Relaxed surfaces of CrN2 (P63/mmc)

Miller indices refer to the conventional cell with roughly a = 2.7 Å, c = 7.4 Å. A slab's termination, or an adsorbate's site, needn't be the most stable one. Unless it was free, the lattice is the bulk crystal's, which may come from another functional.

A (10-12) slab (12 Cr and 24 N atoms), relaxed in r2SCAN:
36
Lattice="2.714 0 0 0 8.6994 0 0 0 24.89" pbc="T T F"
N 1.357 1.153 7.218
N 0 5.469 7.176
Cr 0 8.555 7.335
N 0 6.642 7.474
N 1.357 2.381 7.687
Cr 0 3.796 7.862
N 1.357 4.315 9.133
Cr 1.357 7.259 9.161
N 0 8.656 9.16
Cr 1.357 2.492 9.8
N 1.357 5.45 9.832
N 0 1.099 9.853
N 0 3.054 11.092
Cr 0 6.004 11.12
N 1.357 7.418 11.088
Cr 0 1.233 11.794
N 0 4.179 11.808
N 1.357 8.529 11.821
N 1.357 1.79 13.082
Cr 1.357 4.735 13.096
N 0 6.139 13.069
N 1.357 2.914 13.798
N 0 7.25 13.802
Cr 1.357 8.664 13.77
N 1.357 4.87 15.037
N 0 0.518 15.058
Cr 0 3.477 15.09
N 1.357 6.012 15.73
Cr 0 7.408 15.729
N 0 1.653 15.757
Cr 1.357 2.172 17.028
N 0 3.587 17.203
N 1.357 8.026 17.416
Cr 1.357 6.113 17.555
N 1.357 0.499 17.714
N 0 4.815 17.672

A (10-11) slab (10 Cr and 20 N atoms), relaxed in r2SCAN with the first 12 atoms held:
30
Lattice="2.714 0 0 1.357 7.688 0 0 0 24.7585" pbc="T T F"
N 1.357 5.615 10.497
N 1.357 6.887 10.905
N 2.714 1.412 11.616
Cr 1.357 4.03 11.633
Cr 1.357 0.066 12.006
N 2.714 2.683 12.024
N 2.714 4.897 12.735
N 2.714 6.168 13.143
N 1.357 0.693 13.854
Cr 2.714 3.311 13.871
Cr 1.357 7.035 14.244
N 1.357 1.965 14.262
N 2.714 2.786 7.222
Cr 1.357 5.458 7.203
N 2.714 4.093 7.41
Cr 1.357 1.587 7.636
N 2.714 6.336 8.254
N 2.714 7.611 8.631
N 1.357 2.149 9.392
Cr 2.714 4.747 9.393
Cr 2.714 0.775 9.77
N 1.357 3.419 9.795
N 1.348 4.167 14.98
N 1.329 5.441 15.358
Cr 1.413 2.518 16.091
N 4.063 7.682 16.216
N 2.733 1.281 16.434
Cr 2.682 6.317 16.441
N 2.112 3.738 17.477
N 2.342 4.872 17.559

A (10-13) slab (14 Cr and 28 N atoms), relaxed in r2SCAN:
42
Lattice="2.714 0 0 1.357 10.1637 0 0 0 25.3629" pbc="T T F"
N 2.714 4.67 7.077
N 1.357 1.654 7.194
Cr 2.714 2.841 7.475
N 2.714 5.769 7.511
Cr 2.714 7.618 7.922
N 1.357 8.904 8.076
N 1.357 3.178 8.847
N 1.357 9.983 8.816
Cr 1.357 1.216 9.08
Cr 1.357 6.036 9.498
N 1.357 4.138 9.756
N 2.714 7.385 9.753
N 2.714 1.512 10.472
N 2.714 8.388 10.638
Cr 1.357 9.767 10.84
Cr 2.714 4.415 11.128
N 2.714 2.476 11.406
N 1.357 5.819 11.391
N 2.714 10.068 12.216
N 1.357 6.769 12.32
Cr 2.714 8.151 12.573
Cr 1.357 2.773 12.79
N 2.714 4.155 13.043
N 1.357 0.856 13.147
N 2.714 5.105 13.972
N 1.357 8.448 13.957
Cr 1.357 6.509 14.235
Cr 2.714 1.157 14.523
N 1.357 2.536 14.725
N 1.357 9.412 14.891
N 1.357 3.538 15.61
N 2.714 6.785 15.607
Cr 2.714 4.887 15.865
Cr 2.714 9.708 16.283
N 2.714 0.941 16.547
N 2.714 7.746 16.516
N 2.714 2.02 17.287
Cr 1.357 3.306 17.441
N 1.357 5.155 17.852
Cr 1.357 8.083 17.888
N 2.714 9.269 18.169
N 1.357 6.254 18.286

A (20-23) slab (20 Cr and 40 N atoms), relaxed in r2SCAN with the first 22 atoms held:
60
Lattice="2.714 0 0 1.357 16.2495 0 0 0 24.9179" pbc="T T F"
Cr 1.357 7.904 10.518
Cr 1.357 11.881 10.694
N 1.357 4.973 10.846
N 2.714 10.494 10.896
N 2.714 0.656 11.375
N 1.357 6.176 11.425
Cr 2.714 15.518 11.577
Cr 1.357 3.246 11.753
N 2.714 12.588 11.905
N 2.714 1.859 11.955
N 1.357 8.271 12.434
N 2.714 13.791 12.484
Cr 2.714 6.884 12.635
Cr 2.714 10.861 12.812
N 2.714 3.954 12.963
N 1.357 9.474 13.013
N 2.714 5.157 13.543
N 2.714 15.886 13.493
Cr 1.357 14.499 13.694
Cr 2.714 2.226 13.871
N 1.357 11.568 14.022
N 1.357 0.839 14.072
N 2.714 2.588 7.237
Cr 1.357 1.322 7.51
N 2.714 3.859 7.566
Cr 1.357 5.243 7.569
N 2.714 14.505 7.713
N 2.714 15.702 7.862
N 1.357 10.252 8.265
Cr 2.714 9.002 8.506
N 1.357 11.525 8.616
Cr 2.714 12.935 8.613
N 2.714 5.989 8.723
N 1.357 1.659 9.311
N 2.714 7.207 9.263
Cr 2.714 0.274 9.481
Cr 2.714 4.256 9.637
N 1.357 13.606 9.809
N 1.357 2.881 9.855
N 2.714 9.301 10.324
N 1.357 14.815 10.366
N 2.714 7.255 14.534
N 1.357 12.775 14.576
Cr 1.357 5.878 14.75
Cr 1.357 9.86 14.906
N 1.357 2.932 15.1
N 2.714 8.476 15.077
N 1.357 4.152 15.637
N 1.357 14.855 15.746
Cr 2.714 13.445 15.768
Cr 1.357 1.14 15.943
N 1.357 16.104 16.125
N 2.714 10.681 16.522
N 2.714 11.879 16.674
Cr 2.714 4.876 16.83
N 1.357 6.276 16.816
Cr 2.714 8.811 16.876
N 1.357 7.548 17.147
N 2.714 2.109 17.54
N 2.714 3.263 17.671

A (0001) slab (4 Cr and 8 N atoms), relaxed in r2SCAN:
12
Lattice="2.714 0 0 -1.357 2.3504 0 0 0 27.5847" pbc="T T F"
N 0 0 7.253
Cr 1.357 0.783 8.24
N 0 0 9.465
N 0 0 10.796
Cr 0 1.567 11.962
N 0 0 13.125
N 0 0 14.46
Cr 1.357 0.783 15.623
N 0 0 16.788
N 0 0 18.12
Cr 0 1.567 19.345
N 0 0 20.332

A (10-14) slab (16 Cr and 32 N atoms), relaxed in r2SCAN:
48
Lattice="2.714 0 0 0 11.9151 0 0 0 24.8689" pbc="T T F"
N 1.357 4.763 7.186
N 1.357 10.636 7.193
Cr 1.357 0.477 7.271
N 0 1.685 7.677
Cr 0 5.852 7.7
N 0 7.627 7.657
N 0 2.669 8.536
N 0 8.535 8.501
Cr 0 10.544 8.532
Cr 1.357 3.997 9.015
N 1.357 5.941 9.104
N 1.357 11.887 9.07
Cr 1.357 8.705 10.031
N 1.357 0.814 10.087
N 1.357 6.762 10.128
N 0 4.084 10.44
N 0 10.023 10.44
Cr 0 2.15 10.505
N 0 4.902 11.505
Cr 0 6.854 11.502
N 0 10.86 11.491
N 1.357 2.239 11.905
N 1.357 8.198 11.91
Cr 1.357 0.283 11.955
Cr 1.357 5.002 12.914
N 1.357 3.046 12.963
N 1.357 9.002 12.959
N 0 0.383 13.364
N 0 6.34 13.378
Cr 0 10.346 13.366
N 0 1.201 14.428
Cr 0 3.135 14.364
N 0 7.177 14.429
N 1.357 10.438 14.741
N 1.357 4.471 14.782
Cr 1.357 8.495 14.837
N 1.357 5.313 15.799
N 1.357 11.259 15.765
Cr 1.357 1.288 15.854
N 0 2.616 16.333
Cr 0 6.656 16.337
N 0 8.665 16.368
N 0 3.6 17.192
N 0 9.573 17.212
Cr 0 11.348 17.169
Cr 1.357 4.808 17.598
N 1.357 0.522 17.683
N 1.357 6.564 17.676

A (10-10) slab (10 Cr and 20 N atoms), relaxed in r2SCAN:
30
Lattice="2.714 0 0 0 7.32 0 0 0 25.2485" pbc="T T F"
Cr 0 5.49 7.291
N 1.357 4.248 7.83
N 1.357 6.732 7.83
N 1.357 0.68 7.935
N 1.357 2.98 7.935
Cr 0 1.83 8.688
Cr 1.357 5.49 9.508
N 0 0.665 10.261
N 0 2.995 10.261
N 0 4.323 10.28
N 0 6.657 10.28
Cr 1.357 1.83 11.049
Cr 0 5.49 11.851
N 1.357 0.667 12.617
N 1.357 2.993 12.617
N 1.357 4.327 12.631
N 1.357 6.653 12.631
Cr 0 1.83 13.398
Cr 1.357 5.49 14.2
N 0 0.663 14.968
N 0 2.997 14.968
N 0 4.325 14.987
N 0 6.655 14.987
Cr 1.357 1.83 15.741
Cr 0 5.49 16.561
N 1.357 4.339 17.314
N 1.357 6.64 17.314
N 1.357 0.588 17.419
N 1.357 3.072 17.419
Cr 0 1.83 17.957

A (20-21) slab (18 Cr and 36 N atoms), relaxed in r2SCAN:
54
Lattice="2.714 0 0 1.357 14.8274 0 0 0 24.5113" pbc="T T F"
N 2.714 1.232 6.555
N 2.714 7.62 7.441
Cr 1.357 1.577 7.524
N 2.714 6.474 7.642
Cr 1.357 12.737 7.754
N 2.714 10.145 8.16
N 2.714 11.442 8.184
Cr 1.357 8.978 8.708
N 2.714 13.773 8.659
N 1.357 0.261 8.862
Cr 2.714 5.201 8.934
N 1.357 2.587 9.174
N 1.357 3.9 9.396
Cr 2.714 1.304 9.84
N 1.357 6.211 9.868
N 1.357 7.528 10.027
Cr 2.714 12.402 10.038
N 1.357 9.828 10.402
N 1.357 11.138 10.627
Cr 2.714 8.539 10.993
N 1.357 13.421 10.99
Cr 1.357 4.794 11.205
N 1.357 14.738 11.197
N 2.714 2.21 11.556
N 2.714 3.524 11.779
Cr 1.357 0.935 12.151
N 2.714 5.822 12.161
N 2.714 7.142 12.35
Cr 1.357 12.029 12.36
N 2.714 9.44 12.732
N 2.714 10.755 12.955
Cr 1.357 8.171 13.307
N 2.714 13.054 13.314
Cr 2.714 4.426 13.518
N 2.714 14.37 13.521
N 1.357 1.827 13.885
N 1.357 3.137 14.109
Cr 2.714 0.563 14.473
N 1.357 5.436 14.484
N 1.357 6.753 14.643
Cr 2.714 11.661 14.671
N 1.357 9.065 15.115
N 1.357 10.378 15.337
Cr 2.714 7.763 15.577
N 1.357 12.703 15.649
Cr 1.357 3.987 15.803
N 1.357 14.019 15.853
N 2.714 1.522 16.327
N 2.714 2.82 16.352
Cr 1.357 0.228 16.758
N 2.714 6.49 16.869
Cr 1.357 11.388 16.987
N 2.714 5.344 17.07
N 2.714 11.732 17.957

A (20-21) slab (18 Cr and 36 N atoms), relaxed in r2SCAN:
54
Lattice="2.714 0 0 1.357 14.8274 0 0 0 24.5113" pbc="T T F"
N 2.714 1.123 6.604
N 2.714 7.62 7.442
Cr 1.357 1.569 7.52
N 2.714 6.474 7.642
Cr 1.357 12.743 7.758
N 2.714 10.147 8.159
N 2.714 11.445 8.184
Cr 1.357 8.979 8.707
N 2.714 13.774 8.666
N 1.357 0.26 8.871
Cr 2.714 5.199 8.933
N 1.357 2.587 9.165
N 1.357 3.899 9.398
Cr 2.714 1.302 9.84
N 1.357 6.211 9.867
N 1.357 7.528 10.026
Cr 2.714 12.401 10.04
N 1.357 9.827 10.402
N 1.357 11.137 10.628
Cr 2.714 8.538 10.993
N 1.357 13.421 10.992
Cr 1.357 4.794 11.204
N 1.357 14.738 11.197
N 2.714 2.211 11.555
N 2.714 3.525 11.779
Cr 1.357 0.936 12.15
N 2.714 5.822 12.161
N 2.714 7.142 12.351
Cr 1.357 12.028 12.361
N 2.714 9.44 12.732
N 2.714 10.753 12.956
Cr 1.357 8.171 13.307
N 2.714 13.054 13.314
Cr 2.714 4.426 13.519
N 2.714 14.371 13.519
N 1.357 1.828 13.884
N 1.357 3.137 14.109
Cr 2.714 0.564 14.472
N 1.357 5.437 14.485
N 1.357 6.754 14.645
Cr 2.714 11.662 14.671
N 1.357 9.065 15.113
N 1.357 10.378 15.346
Cr 2.714 7.766 15.579
N 1.357 12.704 15.64
Cr 1.357 3.986 15.805
N 1.357 14.018 15.845
N 2.714 1.52 16.327
N 2.714 2.818 16.352
Cr 1.357 0.221 16.753
N 2.714 6.49 16.87
Cr 1.357 11.396 16.991
N 2.714 5.344 17.07
N 2.714 11.841 17.908

A (11-23) slab (36 Cr and 72 N atoms), relaxed in r2SCAN:
108
Lattice="4.7008 0 0 0 16.7517 0 0 0 25.0094" pbc="T T F"
N 2.723 14.102 7.121
N 2.783 15.269 7.229
N 0.141 5.72 7.269
Cr 3.888 8.645 7.368
N 0.02 6.933 7.584
N 4.459 1.236 7.769
N 2.378 9.57 7.753
Cr 0.694 4.233 7.895
Cr 3.171 12.54 7.885
N 4.617 2.43 8.066
N 2.292 10.82 8.201
N 2.256 5.047 8.439
Cr 1.582 7.988 8.384
N 4.673 13.468 8.387
Cr 3.866 16.476 8.393
N 0.076 14.696 8.845
N 2.361 6.287 8.89
N 2.399 0.593 9.005
Cr 3.081 3.494 9.016
N 4.7 9.003 8.957
Cr 0.78 11.87 8.959
N 2.307 1.795 9.499
N 4.657 4.506 9.548
Cr 3.915 7.31 9.541
N 2.35 12.893 9.5
N 4.691 10.192 9.552
Cr 1.564 15.731 9.55
Cr 0.756 2.808 10.136
N 2.33 8.341 10.111
Cr 3.12 11.183 10.111
N 2.35 14.058 10.144
N 0 16.741 10.094
N 4.677 5.666 10.197
N 4.694 1.148 10.748
N 2.336 3.835 10.726
Cr 1.553 6.669 10.737
N 2.338 9.511 10.749
N 0.003 12.207 10.691
Cr 3.902 15.059 10.693
Cr 3.128 2.161 11.321
N 4.685 7.688 11.3
Cr 0.775 10.529 11.319
N 4.69 13.379 11.326
N 2.328 16.075 11.291
N 2.334 5.001 11.369
N 2.344 0.485 11.937
N 4.692 3.182 11.894
Cr 3.897 6.016 11.936
N 4.691 8.856 11.939
N 2.345 11.549 11.868
Cr 1.552 14.392 11.896
Cr 0.775 1.5 12.505
N 2.333 7.039 12.492
Cr 3.128 9.876 12.505
N 2.333 12.713 12.518
N 4.682 15.413 12.456
N 4.682 4.339 12.554
N 2.344 2.515 13.072
Cr 1.552 5.36 13.114
N 2.345 8.203 13.142
N 4.691 10.896 13.07
Cr 3.897 13.736 13.073
N 4.692 16.57 13.115
N 2.334 14.751 13.64
Cr 3.128 0.839 13.688
N 2.328 3.677 13.718
N 4.69 6.373 13.683
Cr 0.775 9.223 13.69
N 4.685 12.064 13.709
N 4.694 1.852 14.262
Cr 3.902 4.693 14.316
N 0.003 7.545 14.318
N 2.338 10.241 14.26
Cr 1.553 13.083 14.273
N 2.336 15.917 14.283
N 4.677 14.086 14.813
Cr 0.756 0.192 14.873
N 0 3.011 14.915
N 2.35 5.694 14.866
Cr 3.12 8.569 14.899
N 2.33 11.411 14.899
N 2.307 1.205 15.51
Cr 1.564 4.021 15.459
N 2.35 6.859 15.509
N 4.691 9.56 15.457
Cr 3.915 12.442 15.468
N 4.657 15.246 15.461
N 2.399 2.408 16.005
Cr 3.081 16.258 15.994
Cr 0.78 7.882 16.05
N 4.7 10.749 16.052
N 2.361 13.465 16.119
N 0.076 5.056 16.165
Cr 3.866 3.276 16.616
N 4.673 6.284 16.622
Cr 1.582 11.764 16.625
N 2.256 14.705 16.57
N 2.292 8.932 16.808
N 4.617 0.57 16.944
Cr 3.171 7.212 17.124
Cr 0.694 15.519 17.114
N 4.459 1.764 17.24
N 2.378 10.182 17.256
N 0.02 12.819 17.425
Cr 3.888 11.107 17.641
N 0.141 14.032 17.74
N 2.783 4.483 17.781
N 2.723 5.65 17.888

A (10-11) slab (40 Cr and 80 N atoms), relaxed in r2SCAN:
120
Lattice="7.8069 0 0 -1.887 10.6907 0 0 0 25.8775" pbc="T T F"
N 6.02 1.497 7.191
N 4.754 8.693 7.189
N 7.04 2.066 7.348
N 5.91 8.526 7.336
Cr 4.671 0.889 8.311
N 1.816 1.685 8.347
Cr 4.164 3.503 8.345
N 1.322 4.387 8.315
Cr 3.697 6.158 8.339
N 0.852 7.014 8.312
Cr 3.269 8.778 8.299
N 0.418 9.743 8.344
N 3.073 1.943 8.541
N 2.6 4.591 8.498
N 2.128 7.243 8.497
N 1.697 9.947 8.511
Cr 0.893 0.152 8.727
Cr 0.328 2.818 8.683
Cr -0.08 5.494 8.742
Cr -0.602 8.166 8.673
N 3.9 10.333 9.322
N 5.29 2.329 9.417
N 4.816 4.984 9.372
N 4.354 7.643 9.405
N 6.083 5.207 9.735
N 5.15 10.552 9.72
N 6.542 2.55 9.804
N 5.608 7.864 9.791
N 1.417 0.249 10.497
Cr 3.727 2.04 10.527
N 0.914 2.917 10.52
Cr 3.257 4.705 10.516
N 0.468 5.594 10.503
Cr 2.784 7.382 10.514
N -0.025 8.265 10.508
Cr 2.324 10.053 10.487
N 2.661 0.463 10.91
Cr -0.178 1.343 10.886
N 2.165 3.136 10.915
Cr -0.654 4.025 10.895
N 1.714 5.815 10.915
Cr -1.122 6.685 10.886
N 1.226 8.49 10.896
Cr -1.594 9.368 10.882
N 4.824 0.844 11.611
N 4.346 3.525 11.623
N 3.878 6.194 11.616
N 3.406 8.875 11.604
N 6.072 1.071 12.016
N 5.597 3.745 12.024
N 5.128 6.415 12.015
N 4.657 9.092 12.011
N 0.448 1.456 12.735
N -0.025 4.129 12.738
N -0.494 6.802 12.73
Cr 1.847 8.597 12.749
N -0.967 9.477 12.729
Cr 3.264 0.573 12.758
Cr 2.788 3.248 12.761
Cr 2.318 5.921 12.758
N 1.698 1.676 13.149
Cr 6.69 2.555 13.129
N 1.225 4.35 13.148
Cr 6.219 5.232 13.12
N 0.756 7.024 13.139
Cr 5.75 7.905 13.116
N 0.283 9.697 13.142
Cr 5.274 10.579 13.119
N 3.881 2.061 13.867
N 3.41 4.738 13.862
N 2.94 7.408 13.854
N 2.466 10.082 13.861
N 5.132 2.277 14.274
N 4.66 4.958 14.261
N 4.192 7.628 14.255
N 3.714 10.308 14.267
Cr 2.324 1.784 14.996
N 7.311 2.663 14.982
Cr 1.852 4.467 14.991
N 6.824 5.338 14.962
Cr 1.385 7.128 14.983
N 6.373 8.016 14.963
Cr 0.909 9.81 14.991
N 5.876 10.689 14.967
N 1.201 0.213 15.38
Cr 6.213 1.1 15.391
N 0.756 2.888 15.37
Cr 5.753 3.77 15.363
N 0.263 5.559 15.375
Cr 5.28 6.448 15.361
N -0.183 8.236 15.357
Cr 4.811 9.112 15.351
N 2.93 3.288 16.086
N 2.455 5.946 16.143
N 1.996 8.602 16.074
N 3.387 0.601 16.157
N 4.184 3.509 16.472
N 3.722 6.169 16.505
N 3.248 8.824 16.46
N 4.638 0.819 16.555
Cr 0.811 5.659 17.136
Cr 1.724 0.31 17.151
Cr 1.332 2.987 17.204
Cr 0.403 8.334 17.194
N 5.465 9.21 17.336
N 6.84 1.206 17.366
N 6.41 3.909 17.381
N 5.938 6.561 17.38
N 0.312 1.41 17.533
Cr 4.84 4.995 17.538
Cr 4.374 7.65 17.533
N -1.085 9.468 17.531
Cr 5.269 2.375 17.579
N -0.121 4.139 17.566
N -0.592 6.766 17.562
Cr 3.867 10.264 17.566
N 2.628 2.627 18.542
N 1.498 9.087 18.529
N 3.784 2.46 18.688
N 2.517 9.656 18.687

A (0001) slab (12 Cr and 24 N atoms), relaxed in r2SCAN with the first 15 atoms held:
36
Lattice="4.7008 0 0 2.3504 4.071 0 0 0 28.9199" pbc="T T F"
Cr 1.567 0 11.962
Cr 3.917 1.357 11.962
Cr 1.567 2.714 11.962
N 0 0 13.125
N 2.35 1.357 13.125
N 4.701 2.714 13.125
N 0 0 14.46
N 2.35 1.357 14.46
N 4.701 2.714 14.46
Cr 3.134 0 15.622
Cr 0.783 1.357 15.622
Cr 3.134 2.714 15.622
N 0 0 16.785
N 2.35 1.357 16.785
N 4.701 2.714 16.785
N 0 0 7.251
N 2.35 1.357 7.251
Cr 3.186 0.091 8.288
Cr 0.836 1.266 8.288
Cr 3.029 2.714 8.288
N 4.701 2.714 9.349
N 0 0 9.518
N 2.35 1.357 9.518
N 4.701 2.714 10.746
N 0 0 10.824
N 2.35 1.357 10.824
N 0 0 18.085
N 2.35 1.357 18.085
N 4.701 2.714 18.208
Cr 1.521 0.08 19.299
Cr 3.871 1.277 19.299
Cr 1.659 2.714 19.299
N 0 0 20.344
N 2.35 1.357 20.344
N 4.701 2.714 21.392
N 4.701 2.714 22.486
